Relaxed structures from a DFT study of the reaction Si-CH3 + HF → Si-F + CH4 of one molecule with one Si-CH3 bond in porous organosilicate glass (SiCOH) with two methyl groups to three Si (modelled as Si27C18O45H54)

They can include metastable forms, forms that only their symmetry keeps from distorting, and reference structures, such as a clean host or a free molecule. Many lattices were held, and may come from another functional. Learned potentials proposed many of the starting structures, and made any amorphous part.

A cell of the film with the gas or its products, at a minimum along the reaction's path (18 C, 1 F, 55 H, 45 O and 27 Si atoms), relaxed in r2SCAN+rVV10:
146
Lattice="12.8993 0.5674 -0.1927 0.5635 13.8189 0.6323 -0.2116 0.6282 13.1266" pbc="T T T"
Si 7.608 0.421 0.174
O 11.992 9.417 0.306
Si 10.876 10.606 0.327
O 0.817 2.84 0.415
H 3.998 0.651 0.495
C 7.63 2.202 0.603
H 6.622 2.619 0.68
O 10.207 6.682 0.687
O 1.035 12.335 0.83
O 7.139 10.825 1.082
O 9.633 13.565 1.074
O 2.033 6.03 1.338
H 8.144 2.353 1.559
H 4.317 11.877 1.631
O 7.072 13.421 1.693
O 0.798 0.597 1.795
Si 0.517 2.181 1.848
O 10.915 11.37 1.755
O 11.877 3.053 2.084
O 12.471 6.631 2.051
Si 10.844 6.612 2.182
Si 6.705 11.913 2.204
Si 10.586 12.908 2.194
Si 0.689 12.938 2.3
O 11.978 13.717 2.268
H 1.048 8.795 2.354
C 4.907 11.785 2.549
Si 1.119 6.383 2.637
O 10.43 5.169 2.836
H 10.596 8.949 2.896
O 1.501 2.844 2.956
H 4.678 10.815 3.002
H 9.124 8.021 3.216
C 10.217 7.979 3.234
C 1.332 8.123 3.17
H 4.591 12.569 3.245
Si 11.23 3.866 3.338
H 2.369 8.332 3.448
H 0.748 10.851 3.534
H 2.365 11.56 3.455
O 7.576 11.6 3.546
H 7.222 2.822 3.601
C 1.306 11.791 3.591
O 9.86 12.945 3.638
O 1.566 5.366 3.835
H 0.698 8.349 4.033
O 10.22 2.908 4.145
Si 1.185 3.844 4.203
H 5.612 2.468 4.254
O 12.479 4.297 4.306
H 10.532 7.832 4.273
H 1.869 0.495 4.463
C 6.662 2.63 4.521
Si 8.595 12.394 4.532
H 1.167 12.203 4.593
H 12.495 0.95 4.678
H 11.709 13.668 4.982
H 3.518 0.575 5.088
H 6.714 3.532 5.138
O 7.782 13.653 5.167
C 2.463 0.543 5.38
Si 7.344 1.186 5.43
Si 10.388 1.916 5.439
H 9.736 10.416 5.425
O 2.016 3.379 5.494
C 12.124 14.364 5.713
O 8.916 1.369 5.81
C 9.233 11.289 5.851
Si 2.071 2.019 6.406
H 8.423 10.939 6.499
H 9.954 11.827 6.477
H 2.866 13.44 6.581
H 12.376 13.817 6.627
O 10.924 2.797 6.688
H 12.469 5.411 6.728
O 6.537 1.003 6.84
O 0.639 1.859 7.157
O 3.253 2.243 7.481
Si 12.219 3.145 7.598
C 12.411 4.97 7.727
H 8.321 3.233 8.169
H 11.549 5.409 8.241
Si 6.698 1.399 8.406
H 0.407 4.687 8.48
H 11.852 12.272 8.546
H 9.129 1.721 8.571
C 8.239 2.323 8.772
O 5.451 2.372 8.913
Si 3.798 2.411 8.988
O 11.94 2.447 9.044
H 3.564 4.849 9.072
H 10.246 12.28 9.305
C 11.277 12.632 9.406
H 11.277 13.727 9.376
C 3.285 4.013 9.723
H 8.244 2.608 9.827
O 3.275 1.148 9.868
H 2.2 4.032 9.863
O 7.157 13.838 9.898
H 6.037 3.413 10.113
H 9.528 5.983 10.293
Si 12.122 2.671 10.635
H 3.746 4.182 10.7
F 6.318 3.965 10.84
O 12.337 10.423 10.894
O -0.046 3.558 11.018
H 8.487 7.212 11.019
Si 12.033 12.031 10.964
H 9.845 3.392 11.217
C 9.141 6.366 11.243
H 3.591 7.331 11.189
H 7.216 9.082 11.299
O 0.229 0.985 11.425
H 10.022 1.632 11.372
C 10.522 2.594 11.537
O 0.534 12.232 11.45
Si 6.962 13.459 11.456
H 8.524 5.583 11.696
O 11.351 8.101 11.665
O 7.667 12.038 11.729
O 5.398 13.327 11.849
Si 4.061 14.25 11.95
O 1.192 5.607 12.105
Si 12.338 9.311 12.076
H 5.747 9.585 12.138
O 11.029 12.264 12.245
O 2.843 13.214 12.249
Si 10.522 6.865 12.339
C 3.566 7.154 12.268
C 6.814 9.38 12.272
H 4.483 2.383 12.427
Si 0.101 4.449 12.36
Si 1.24 13.303 12.428
O 7.631 14.64 12.352
H 4.189 6.281 12.482
O 0.931 8.207 12.531
C 3.637 1.716 12.63
H 10.677 2.699 12.617
O 11.563 5.63 12.562
H 2.727 2.326 12.659
H 4.015 8.018 12.765
Si 1.852 6.899 12.854
Si 7.663 10.883 12.882
H 7.956 3.395 12.963
H 6.923 8.538 12.962
O 9.218 10.562 13.229

A cell of the film with the gas or its products, at a minimum along the reaction's path (18 C, 1 F, 55 H, 45 O and 27 Si atoms), relaxed in r2SCAN+rVV10:
146
Lattice="12.8993 0.5674 -0.1927 0.5635 13.8189 0.6323 -0.2116 0.6282 13.1266" pbc="T T T"
O 0.763 2.855 0.4
O 10.129 6.678 0.534
H 3.95 0.552 0.637
H 8.4 2.633 0.561
O 1.103 12.302 0.809
O 7.06 10.642 1.078
O 9.62 13.371 1.119
Si 8.19 14.142 1.072
C 7.758 1.992 1.174
O 1.915 6.03 1.224
H 6.788 2.484 1.281
O 0.776 0.602 1.74
O 11.033 11.25 1.711
Si 0.456 2.175 1.823
O 7.068 13.213 1.788
H 4.34 11.768 1.92
O 11.805 3.016 2.037
Si 10.73 6.598 2.044
O 12.357 6.639 1.953
H 8.219 1.914 2.165
H 0.964 8.811 2.214
Si 10.663 12.76 2.195
O 12.007 13.642 2.218
Si 6.753 11.683 2.284
Si 0.728 12.918 2.265
Si 1.006 6.395 2.523
O 10.322 5.142 2.675
H 10.432 8.924 2.785
C 4.992 11.574 2.779
O 1.409 2.834 2.96
C 1.226 8.141 3.039
C 10.059 7.944 3.097
H 8.966 7.972 3.053
Si 11.129 3.873 3.248
H 4.753 10.58 3.168
H 2.259 8.341 3.337
H 2.438 11.609 3.449
O 7.758 11.327 3.516
H 0.839 10.872 3.578
C 1.377 11.825 3.588
H 4.767 12.309 3.559
O 1.458 5.391 3.728
O 9.988 12.749 3.663
H 7.165 2.849 3.881
H 0.577 8.38 3.888
H 5.62 2 4.051
O 10.117 2.932 4.076
H 10.35 7.783 4.141
Si 1.066 3.887 4.158
O 12.352 4.357 4.222
Si 8.725 12.155 4.532
H 12.552 1.149 4.57
C 6.514 2.332 4.589
H 1.242 12.278 4.574
H 11.845 13.776 4.858
H 2.379 0.525 4.956
O 7.851 13.394 5.122
Si 10.357 1.923 5.348
H 6.193 3.065 5.338
Si 7.371 0.918 5.405
H 9.921 10.225 5.449
O 1.873 3.493 5.482
C 12.213 14.489 5.597
O 8.945 1.216 5.667
H 3.872 1.008 5.782
C 2.803 0.817 5.923
C 9.372 11.074 5.865
H 8.562 10.688 6.49
H 10.054 11.639 6.509
H 12.508 13.945 6.5
Si 1.962 2.306 6.603
O 10.764 2.821 6.633
H 12.287 5.467 6.766
O 0.454 1.925 7.069
H 3.268 13.789 7.242
H 7.947 3.391 7.521
O 7.252 14.448 7.489
Si 12.044 3.175 7.566
C 12.228 4.996 7.751
O 2.746 2.946 7.861
Si 6.628 1.45 8.266
H 11.373 5.426 8.283
O 5.171 2.139 8.413
H 8.944 2.258 8.427
C 7.953 2.718 8.385
H 0.234 4.677 8.507
H 11.956 12.463 8.515
O 11.786 2.433 8.994
Si 3.789 2.684 9.07
H 10.333 12.365 9.23
H 7.806 3.324 9.285
H 4.348 5.046 9.303
C 11.351 12.736 9.386
H 11.315 13.829 9.44
O 3.176 1.512 10.028
C 4.012 4.258 9.985
O 7.363 14.161 10.085
H 9.46 5.916 10.166
H 3.058 4.572 10.422
Si 11.986 2.624 10.588
O 12.786 4.036 10.801
H 4.755 4.17 10.781
O 12.282 10.401 10.759
H 8.401 7.117 10.915
Si 12.078 12.02 10.909
H 7.384 9.406 10.973
H 9.685 3.357 11.13
C 9.083 6.288 11.124
H 3.597 7.26 11.133
H 9.888 1.604 11.307
O 0.03 0.884 11.372
F 6.884 3.534 11.377
O 0.625 12.116 11.449
C 10.371 2.576 11.47
O 11.274 8.062 11.49
H 6.957 2.589 11.554
H 8.501 5.487 11.591
Si 6.977 13.723 11.573
H 5.824 9.786 11.718
O 5.388 13.607 11.8
Si 12.281 9.254 11.907
C 6.877 9.574 11.928
O 7.672 12.32 11.916
O 7.004 1.067 11.966
O 1.171 5.535 12.001
Si 4.012 14.462 12.004
Si 10.462 6.832 12.201
C 3.526 7.132 12.217
O 11.084 12.248 12.201
O 2.833 13.355 12.185
Si 0.056 4.407 12.296
O 0.874 8.139 12.332
Si 1.234 13.28 12.389
O 11.526 5.626 12.471
H 4.162 6.289 12.5
H 6.933 8.65 12.513
H 10.514 2.691 12.552
H 4.417 2.444 12.725
Si 1.793 6.855 12.739
H 3.922 8.034 12.694
C 3.579 1.746 12.84
Si 7.654 10.968 12.827
H 2.668 2.341 12.955
O 9.203 10.62 13.169
O 11.745 9.951 13.29
Si 10.695 11.19 13.375

A cell of the film with the gas or its products, at a minimum along the reaction's path (18 C, 1 F, 55 H, 45 O and 27 Si atoms), relaxed in r2SCAN+rVV10:
146
Lattice="12.8993 0.5674 -0.1927 0.5635 13.8189 0.6323 -0.2116 0.6282 13.1266" pbc="T T T"
H 8.293 2.577 0.021
O 12.066 9.246 0.224
O 0.946 2.779 0.514
H 4.12 0.426 0.631
O 10.294 6.561 0.618
C 7.752 1.986 0.765
H 6.745 2.399 0.871
O 1.205 12.186 0.888
Si 8.301 14.041 0.895
O 7.141 10.589 1.057
O 9.769 13.371 1.125
O 2.123 5.965 1.3
H 8.273 2.107 1.721
O 11.131 11.208 1.724
O 7.211 13.172 1.741
O 0.922 0.501 1.81
Si 0.627 2.078 1.925
H 4.438 11.729 1.873
O 12.55 6.519 1.994
O 11.978 2.933 2.141
Si 10.924 6.505 2.118
Si 6.856 11.657 2.245
Si 10.771 12.722 2.209
H 1.072 8.713 2.32
Si 0.847 12.825 2.34
O 12.131 13.58 2.279
Si 1.191 6.297 2.59
C 5.092 11.573 2.739
O 10.504 5.067 2.781
H 10.694 8.844 2.835
O 1.578 2.708 3.084
H 9.202 7.94 3.123
C 1.368 8.04 3.131
C 10.294 7.879 3.16
H 4.859 10.592 3.164
Si 11.305 3.793 3.351
H 2.4 8.267 3.415
O 7.846 11.282 3.485
H 2.54 11.488 3.511
H 4.86 12.334 3.491
H 7.375 2.65 3.695
H 0.926 10.79 3.673
C 1.486 11.73 3.666
O 10.086 12.693 3.67
O 1.642 5.285 3.79
H 5.775 1.963 4.017
H 0.727 8.247 3.995
O 10.286 2.86 4.177
H 10.587 7.721 4.204
Si 1.242 3.795 4.255
O 12.529 4.276 4.325
C 6.72 2.265 4.481
Si 8.82 12.08 4.515
H 1.379 12.194 4.65
H 12.688 1.045 4.666
H 11.974 13.69 4.913
H 2.508 0.44 5.115
O 7.962 13.313 5.137
H 6.507 3.093 5.166
Si 7.498 0.859 5.378
Si 10.49 1.822 5.43
H 10.019 10.131 5.384
O 2.046 3.436 5.596
O 9.064 1.126 5.712
C 12.34 14.384 5.673
C 9.454 10.959 5.822
H 4.017 0.971 5.875
C 2.958 0.763 6.06
H 8.636 10.541 6.416
H 10.118 11.506 6.498
H 12.618 13.818 6.568
Si 2.102 2.251 6.717
O 10.882 2.682 6.746
H 12.367 5.38 6.858
O 0.588 1.879 7.158
H 3.464 13.748 7.399
O 7.311 14.441 7.435
Si 12.158 3.085 7.663
C 12.29 4.908 7.843
H 1.394 7.331 7.946
O 2.875 2.877 8.006
H 8.127 3.229 7.989
Si 6.719 1.229 8.306
H 11.412 5.324 8.348
O 5.314 2.029 8.491
H 12.087 12.252 8.537
H 9.077 1.881 8.614
H 0.273 4.613 8.621
C 8.105 2.378 8.676
C 1.226 7.382 9.023
O 11.945 2.339 9.096
Si 3.907 2.425 9.147
H 0.155 7.337 9.227
H 10.449 12.243 9.225
H 1.628 8.317 9.416
C 11.478 12.582 9.386
H 11.485 13.677 9.401
H 1.719 6.535 9.504
H 7.981 2.764 9.694
O 3.301 1.216 10.023
O 7.299 13.778 9.954
F 4.142 3.673 10.102
H 9.634 5.738 10.274
Si 12.169 2.526 10.688
O 12.396 10.279 10.816
Si 12.158 11.895 10.942
H 8.589 6.993 10.955
O 0.086 3.36 11.096
H 9.909 3.31 11.241
C 9.251 6.162 11.209
H 3.691 7.232 11.151
H 7.488 8.986 11.205
O 0.213 0.776 11.45
H 10.044 1.55 11.408
O 0.684 12.01 11.519
Si 7.062 13.391 11.496
C 10.561 2.501 11.581
O 11.432 7.942 11.576
H 8.649 5.397 11.709
O 7.724 11.949 11.764
O 5.484 13.31 11.84
Si 12.415 9.157 11.987
H 5.941 9.375 11.961
Si 4.139 14.2 12.037
O 1.317 5.461 12.098
C 3.664 7.063 12.231
C 7.007 9.227 12.157
O 11.124 12.123 12.202
Si 10.63 6.711 12.288
O 2.938 13.131 12.252
Si 0.233 4.309 12.394
O 1.011 8.067 12.439
O 7.746 14.533 12.434
H 4.294 6.196 12.453
Si 1.339 13.139 12.465
H 4.535 2.267 12.627
O 11.683 5.498 12.551
H 10.702 2.608 12.663
H 4.097 7.936 12.728
C 3.717 1.56 12.807
Si 1.951 6.786 12.81
H 7.123 8.37 12.828
H 2.795 2.143 12.904
Si 7.746 10.747 12.863
O 9.3 10.487 13.258
Si 10.781 11.096 13.418

A cell of the film after the reaction, with the volatile product taken out (17 C, 1 F, 51 H, 45 O and 27 Si atoms), relaxed in r2SCAN+rVV10:
141
Lattice="12.8993 0.5674 -0.1927 0.5635 13.8189 0.6323 -0.2116 0.6282 13.1266" pbc="T T T"
H 8.291 2.595 0.035
O 0.943 2.773 0.509
H 4.145 0.466 0.608
O 10.293 6.566 0.621
C 7.762 1.989 0.776
H 6.755 2.397 0.905
O 1.214 12.173 0.862
Si 8.299 14.05 0.885
O 7.157 10.595 1.063
O 9.758 13.359 1.113
O 2.12 5.946 1.288
H 8.297 2.093 1.726
O 11.125 11.198 1.71
O 7.201 13.185 1.724
O 0.926 0.483 1.787
Si 0.627 2.058 1.914
H 4.44 11.733 1.865
O 12.552 6.514 1.992
O 11.978 2.911 2.13
Si 10.926 6.497 2.119
Si 6.857 11.671 2.24
Si 10.77 12.714 2.191
O 12.131 13.571 2.244
H 1.085 8.695 2.332
Si 0.847 12.809 2.312
Si 1.197 6.276 2.585
C 5.092 11.583 2.732
O 10.509 5.053 2.769
H 10.671 8.835 2.84
O 1.58 2.68 3.075
C 1.387 8.016 3.135
H 9.201 7.901 3.154
C 10.295 7.862 3.172
H 4.862 10.603 3.162
Si 11.306 3.775 3.337
H 2.422 8.237 3.409
O 7.845 11.313 3.488
H 2.52 11.443 3.479
H 4.858 12.347 3.479
C 1.473 11.71 3.641
H 7.384 2.686 3.701
H 0.893 10.782 3.659
O 10.102 12.694 3.661
O 1.645 5.256 3.778
H 0.757 8.218 4.007
H 5.773 2.076 4.112
O 10.281 2.845 4.158
Si 1.244 3.767 4.244
H 10.609 7.71 4.21
O 12.53 4.252 4.314
C 6.755 2.334 4.522
Si 8.819 12.12 4.51
H 1.383 12.183 4.622
H 12.71 1.053 4.7
H 11.997 13.706 4.918
O 7.971 13.378 5.095
H 2.485 0.376 5.192
H 6.617 3.171 5.215
Si 7.513 0.895 5.382
Si 10.501 1.834 5.43
H 9.95 10.157 5.444
O 2.045 3.406 5.586
O 9.081 1.134 5.734
C 12.353 14.394 5.689
H 4.007 0.932 5.909
C 9.427 11.027 5.852
C 2.95 0.736 6.116
H 8.602 10.671 6.477
H 10.125 11.574 6.496
H 12.614 13.821 6.584
Si 2.107 2.248 6.734
O 10.899 2.732 6.72
H 12.392 5.407 6.875
O 0.598 1.892 7.204
O 7.317 14.443 7.428
H 3.463 13.752 7.491
Si 12.157 3.111 7.671
C 12.312 4.935 7.859
O 2.902 2.905 7.996
H 8.212 3.174 7.963
Si 6.732 1.232 8.302
H 11.438 5.358 8.365
O 5.348 2.072 8.479
H 12.086 12.261 8.523
H 0.298 4.628 8.64
H 9.102 1.815 8.651
C 8.145 2.344 8.675
O 11.89 2.359 9.091
Si 3.937 2.453 9.136
H 10.451 12.224 9.215
C 11.476 12.571 9.378
H 11.471 13.666 9.409
H 8.011 2.764 9.678
O 7.273 13.781 9.95
O 3.339 1.232 10
F 4.161 3.697 10.1
H 9.611 5.742 10.282
Si 12.131 2.518 10.684
O 12.398 10.258 10.803
Si 12.164 11.876 10.928
H 8.586 7.012 10.962
O 0.06 3.342 11.099
H 3.69 7.123 11.126
C 9.236 6.171 11.216
H 7.452 9.005 11.193
H 9.882 3.31 11.268
O 0.17 0.753 11.42
H 10.008 1.547 11.407
O 0.695 11.986 11.497
Si 7.056 13.404 11.497
C 10.532 2.492 11.59
O 11.448 7.917 11.578
H 8.623 5.416 11.717
O 7.725 11.966 11.769
O 5.482 13.321 11.861
Si 12.424 9.142 11.981
H 5.919 9.407 11.97
Si 4.14 14.221 12.024
O 1.278 5.456 12.084
C 3.662 6.983 12.21
C 6.985 9.246 12.152
O 11.135 12.109 12.189
O 2.929 13.158 12.214
Si 10.623 6.704 12.293
Si 0.208 4.295 12.394
H 4.265 6.102 12.449
O 1.026 8.061 12.427
Si 1.332 13.132 12.437
O 7.745 14.555 12.422
H 4.463 2.343 12.591
O 11.656 5.473 12.56
H 10.683 2.581 12.672
H 4.124 7.854 12.683
C 3.691 1.59 12.79
Si 1.945 6.762 12.798
H 7.1 8.386 12.818
H 2.742 2.122 12.911
Si 7.746 10.755 12.859
O 9.303 10.476 13.236
O 11.86 9.862 13.342
Si 10.784 11.083 13.403

A cell of the film after the reaction, with the volatile product taken out (17 C, 1 F, 51 H, 45 O and 27 Si atoms), relaxed in r2SCAN+rVV10:
141
Lattice="12.8993 0.5674 -0.1927 0.5635 13.8189 0.6323 -0.2116 0.6282 13.1266" pbc="T T T"
H 8.286 2.606 0.109
O 12.065 9.264 0.294
Si 10.99 10.485 0.367
O 0.933 2.803 0.58
H 4.133 0.489 0.674
O 10.263 6.59 0.693
C 7.755 2.003 0.852
O 1.193 12.215 0.934
H 6.749 2.413 0.977
Si 8.292 14.063 0.966
O 7.129 10.609 1.132
O 9.752 13.374 1.194
O 2.071 5.988 1.367
H 8.289 2.111 1.802
O 11.133 11.225 1.801
O 7.196 13.196 1.806
O 0.918 0.518 1.866
Si 0.614 2.093 1.987
H 4.431 11.763 1.981
O 12.508 6.552 2.087
O 11.963 2.94 2.198
Si 10.882 6.517 2.197
Si 6.853 11.681 2.318
Si 10.766 12.741 2.276
O 12.122 13.607 2.33
H 1.048 8.736 2.413
Si 0.837 12.846 2.389
Si 1.154 6.318 2.668
O 10.473 5.065 2.835
C 5.096 11.601 2.836
H 10.604 8.848 2.928
O 1.561 2.721 3.15
H 9.135 7.906 3.217
C 10.228 7.871 3.249
C 1.347 8.057 3.217
H 4.864 10.621 3.265
Si 11.282 3.796 3.405
H 2.383 8.276 3.493
O 7.858 11.31 3.549
H 2.516 11.477 3.545
H 4.882 12.364 3.592
H 0.89 10.816 3.733
C 1.47 11.744 3.712
O 10.095 12.72 3.745
H 7.354 2.664 3.762
O 1.613 5.298 3.858
H 0.716 8.262 4.088
H 5.748 2.044 4.179
O 10.266 2.855 4.226
Si 1.216 3.806 4.32
H 10.528 7.714 4.291
O 12.502 4.283 4.384
C 6.73 2.31 4.586
Si 8.821 12.114 4.584
H 1.386 12.216 4.694
H 12.695 1.077 4.75
H 11.992 13.71 4.999
H 2.455 0.435 5.213
O 7.956 13.352 5.188
H 6.588 3.149 5.276
Si 7.5 0.883 5.454
Si 10.486 1.842 5.496
H 9.986 10.155 5.476
O 2.017 3.446 5.663
O 9.069 1.131 5.79
C 12.349 14.412 5.756
C 9.442 11.002 5.904
H 3.975 0.957 5.959
C 2.914 0.767 6.151
H 8.62 10.611 6.51
H 10.123 11.544 6.569
H 12.627 13.853 6.656
Si 2.082 2.274 6.796
O 10.873 2.734 6.794
H 12.354 5.425 6.931
O 0.574 1.92 7.269
H 3.411 13.764 7.504
O 7.315 14.443 7.507
Si 12.13 3.132 7.738
C 12.263 4.958 7.916
H 8.167 3.21 8.041
O 2.887 2.907 8.062
Si 6.723 1.24 8.376
H 11.375 5.372 8.405
O 5.329 2.063 8.547
H 12.029 12.295 8.603
H 9.088 1.858 8.701
C 8.123 2.371 8.743
H 0.236 4.664 8.71
O 11.879 2.388 9.165
Si 3.918 2.451 9.201
H 10.405 12.275 9.322
C 11.437 12.611 9.467
H 11.442 13.706 9.497
H 7.995 2.777 9.752
O 7.28 13.794 10.029
O 3.317 1.232 10.066
F 4.146 3.694 10.166
H 9.619 5.75 10.356
Si 12.129 2.548 10.756
O 12.372 10.296 10.879
H 8.573 7.011 11.021
Si 12.14 11.913 11.009
O 0.044 3.381 11.17
H 3.702 7.16 11.238
H 9.873 3.312 11.348
C 9.232 6.182 11.285
H 7.489 9.014 11.276
O 0.187 0.794 11.483
H 10.021 1.551 11.492
O 0.672 12.025 11.571
Si 7.052 13.415 11.574
C 10.535 2.503 11.671
O 11.423 7.955 11.656
H 8.627 5.421 11.787
O 7.721 11.976 11.847
O 5.476 13.33 11.925
H 5.941 9.394 12.036
Si 12.405 9.176 12.053
Si 4.132 14.229 12.092
O 1.273 5.486 12.158
C 7.007 9.25 12.23
C 3.652 7.019 12.321
O 11.12 12.142 12.279
O 2.922 13.167 12.296
Si 10.607 6.733 12.368
Si 0.199 4.329 12.467
O 1.009 8.092 12.484
Si 1.323 13.164 12.509
O 7.736 14.565 12.503
H 4.491 2.336 12.645
O 11.652 5.514 12.642
H 4.246 6.135 12.572
C 3.698 1.608 12.848
H 10.687 2.597 12.752
H 4.108 7.887 12.805
Si 1.924 6.798 12.877
H 7.129 8.392 12.898
Si 7.741 10.769 12.941
H 2.762 2.165 12.956
O 9.295 10.508 13.34

A cell of the film after the gas was taken out (18 C, 54 H, 45 O and 27 Si atoms), relaxed in r2SCAN+rVV10:
144
Lattice="12.8993 0.5674 -0.1927 0.5635 13.8189 0.6323 -0.2116 0.6282 13.1266" pbc="T T T"
H 8.149 2.701 0.015
O 0.83 2.901 0.456
H 3.858 0.422 0.615
O 10.148 6.665 0.568
C 7.616 2.087 0.749
O 1.088 12.293 0.805
Si 8.164 14.152 0.839
H 6.609 2.494 0.877
O 7.004 10.677 1.016
O 9.635 13.482 1.053
O 1.941 6.088 1.242
O 0.803 0.608 1.728
H 8.146 2.184 1.702
O 11 11.322 1.665
O 7.08 13.267 1.674
Si 0.505 2.182 1.859
H 4.313 11.805 1.865
O 12.385 6.649 1.974
O 11.854 3.034 2.068
Si 10.759 6.603 2.076
Si 10.646 12.842 2.136
Si 6.736 11.757 2.198
O 12.008 13.697 2.187
H 0.924 8.826 2.301
Si 0.724 12.934 2.254
Si 1.032 6.409 2.553
O 10.359 5.15 2.718
C 4.981 11.673 2.723
H 10.461 8.935 2.793
O 1.451 2.805 3.025
H 8.996 7.986 3.075
C 10.089 7.958 3.116
C 1.229 8.146 3.103
H 4.762 10.701 3.175
Si 11.173 3.881 3.283
H 2.266 8.367 3.371
O 7.747 11.396 3.426
H 2.397 11.563 3.415
H 4.758 12.451 3.461
H 0.767 10.914 3.614
C 1.353 11.838 3.584
O 9.973 12.827 3.603
H 7.256 2.804 3.679
O 1.499 5.381 3.731
H 0.604 8.352 3.979
H 5.645 2.18 4.072
O 10.161 2.937 4.104
Si 1.109 3.888 4.198
H 10.382 7.809 4.161
O 12.394 4.367 4.26
Si 8.701 12.227 4.449
C 6.626 2.432 4.49
H 12.583 1.149 4.614
H 1.277 12.317 4.563
H 11.877 13.787 4.857
O 7.826 13.47 5.025
H 2.37 0.529 5.084
H 6.483 3.253 5.201
Si 7.385 0.978 5.325
Si 10.377 1.913 5.367
H 9.89 10.301 5.387
O 1.91 3.532 5.538
C 12.237 14.483 5.618
O 8.959 1.205 5.655
H 3.89 1.081 5.811
C 9.328 11.148 5.794
C 2.836 0.866 6.016
H 8.508 10.756 6.402
H 9.995 11.715 6.452
H 12.516 13.919 6.513
O 6.642 0.691 6.742
Si 1.984 2.356 6.675
O 10.764 2.794 6.673
H 12.252 5.489 6.778
O 0.466 1.98 7.112
H 3.363 13.862 7.369
Si 12.035 3.198 7.597
C 12.167 5.025 7.766
H 7.991 3.32 7.89
O 2.749 2.998 7.952
Si 6.581 1.324 8.237
H 11.282 5.441 8.259
O 5.173 2.111 8.393
H 11.899 12.401 8.47
H 8.94 1.991 8.556
C 7.965 2.484 8.596
H 0.145 4.733 8.552
O 11.797 2.471 9.036
Si 3.812 2.615 9.116
H 10.272 12.37 9.182
C 11.301 12.71 9.334
H 11.301 13.805 9.368
H 4.473 4.934 9.533
H 7.832 2.894 9.604
O 7.177 13.886 9.903
O 3.199 1.388 9.995
C 4.132 4.1 10.155
H 9.494 5.829 10.232
Si 12.027 2.647 10.626
H 3.223 4.417 10.677
O 12.239 10.393 10.743
H 4.907 3.904 10.904
H 8.438 7.069 10.923
Si 12.003 12.011 10.875
O -0.048 3.478 11.041
H 3.59 7.338 11.139
H 7.372 9.122 11.131
H 9.765 3.43 11.179
C 9.115 6.247 11.17
O 0.064 0.89 11.382
H 9.907 1.672 11.353
O 0.532 12.124 11.438
Si 6.926 13.518 11.446
C 10.421 2.626 11.523
O 11.273 8.058 11.517
H 8.53 5.474 11.677
O 7.601 12.085 11.74
O 5.349 13.425 11.783
Si 12.263 9.273 11.915
H 5.815 9.509 11.872
O 1.202 5.57 12.03
Si 4.004 14.32 11.972
C 6.878 9.354 12.08
O 10.982 12.235 12.145
O 2.795 13.247 12.137
Si 10.491 6.822 12.239
C 3.526 7.205 12.223
Si 0.107 4.425 12.339
O 0.862 8.174 12.346
Si 1.201 13.252 12.378
O 7.597 14.676 12.378
O 11.567 5.628 12.505
H 4.173 6.367 12.502
H 10.563 2.736 12.605
H 4.425 2.27 12.728
H 3.915 8.108 12.702
H 6.982 8.491 12.744
C 3.554 1.61 12.806
Si 1.801 6.908 12.756
Si 7.613 10.863 12.814
H 2.662 2.242 12.873
O 9.167 10.591 13.209
O 11.724 9.988 13.288
Si 10.645 11.206 13.361
